Relaxed surfaces of AlRhF6 (P21/c)

Miller indices refer to the conventional cell with roughly a = 7.1 Å, b = 4.8 Å, c = 5.2 Å, beta = 95.7°. A slab's termination, or an adsorbate's site, needn't be the most stable one. Unless it was free, the lattice is the bulk crystal's, which may come from another functional.

A (011) slab (6 Al, 36 F and 6 Rh atoms), relaxed in HSE06+D4 with the first 34 atoms held:
48
Lattice="7.0686 0 0 -0.5629 7.1261 0 0 0 24.884" pbc="T T F"
F 0.603 3.811 5.901
F 3.795 0.459 6.064
F 5.226 2.878 6.856
F 3.581 5.197 7.079
F 0.53 1.395 7.191
F 1.372 6.513 7.491
Rh -0.055 3.284 7.58
Rh 3.466 3.301 7.643
Al 3.187 6.915 7.602
Al -0.303 6.902 7.847
F 5.59 0.064 7.86
F 6.385 5.172 7.853
F 3.326 1.449 8.322
F 1.686 3.765 8.352
F 6.43 2.59 9.424
F 4.128 3.771 9.4
F 3.119 6.381 9.388
F 0.534 0.091 9.53
F 1.902 2.452 10.557
F 0.294 4.943 10.599
F 4.348 1.21 10.885
F 5.15 6.24 10.952
Rh 0.131 3.037 11.192
Rh 3.665 3.037 11.192
Al -0.151 6.6 11.192
Al 3.384 6.6 11.192
F 1.617 6.961 11.432
F 2.982 4.865 11.499
F -0.032 1.132 11.785
F 5.429 3.622 11.827
F -0.273 5.984 12.854
F 3.202 2.304 12.984
F 0.901 3.485 12.96
F 3.648 6.82 12.996
F 5.628 2.353 14.035
F 3.983 4.618 14.077
F 0.905 0.913 14.518
F 1.737 6.046 14.513
Al -0.003 6.309 14.532
Rh 3.858 2.775 14.709
Rh 0.311 2.801 14.797
Al 3.57 6.293 14.778
F 5.386 6.668 14.883
F -0.239 4.69 15.187
F 3.761 0.905 15.27
F 2.117 3.171 15.491
F 3.511 5.654 16.32
F 6.728 2.283 16.471

A (011) slab with CO added as an adsorbate (6 Al, 1 C, 36 F, 1 O and 6 Rh atoms), relaxed in HSE06+D4 with the first 34 atoms held:
50
Lattice="7.0686 0 0 -0.5629 7.1261 0 0 0 24.884" pbc="T T F"
F 0.603 3.811 5.901
F 3.795 0.459 6.064
F 5.226 2.878 6.856
F 3.581 5.197 7.079
F 0.53 1.395 7.191
F 1.372 6.513 7.491
Rh -0.055 3.284 7.58
Rh 3.466 3.301 7.643
Al 3.187 6.915 7.602
Al -0.303 6.902 7.847
F 5.59 0.064 7.86
F 6.385 5.172 7.853
F 3.326 1.449 8.322
F 1.686 3.765 8.352
F 6.43 2.59 9.424
F 4.128 3.771 9.4
F 3.119 6.381 9.388
F 0.534 0.091 9.53
F 1.902 2.452 10.557
F 0.294 4.943 10.599
F 4.348 1.21 10.885
F 5.15 6.24 10.952
Rh 0.131 3.037 11.192
Rh 3.665 3.037 11.192
Al -0.151 6.6 11.192
Al 3.384 6.6 11.192
F 1.617 6.961 11.432
F 2.982 4.865 11.499
F -0.032 1.132 11.785
F 5.429 3.622 11.827
F -0.273 5.984 12.854
F 3.202 2.304 12.984
F 0.901 3.485 12.96
F 3.648 6.82 12.996
F 5.637 2.349 14.079
F 4.007 4.636 14.132
F 0.928 0.916 14.506
F 1.74 6.034 14.533
Al 0.004 6.313 14.521
Rh 0.333 2.799 14.784
Rh 3.891 2.802 14.815
Al 3.575 6.316 14.77
F 5.401 6.687 14.902
F -0.24 4.687 15.188
F 3.734 0.899 15.284
F 2.101 3.223 15.509
F 3.521 5.72 16.344
F 6.815 2.26 16.485
C 4.428 3.206 16.587
O 4.589 3.407 17.672
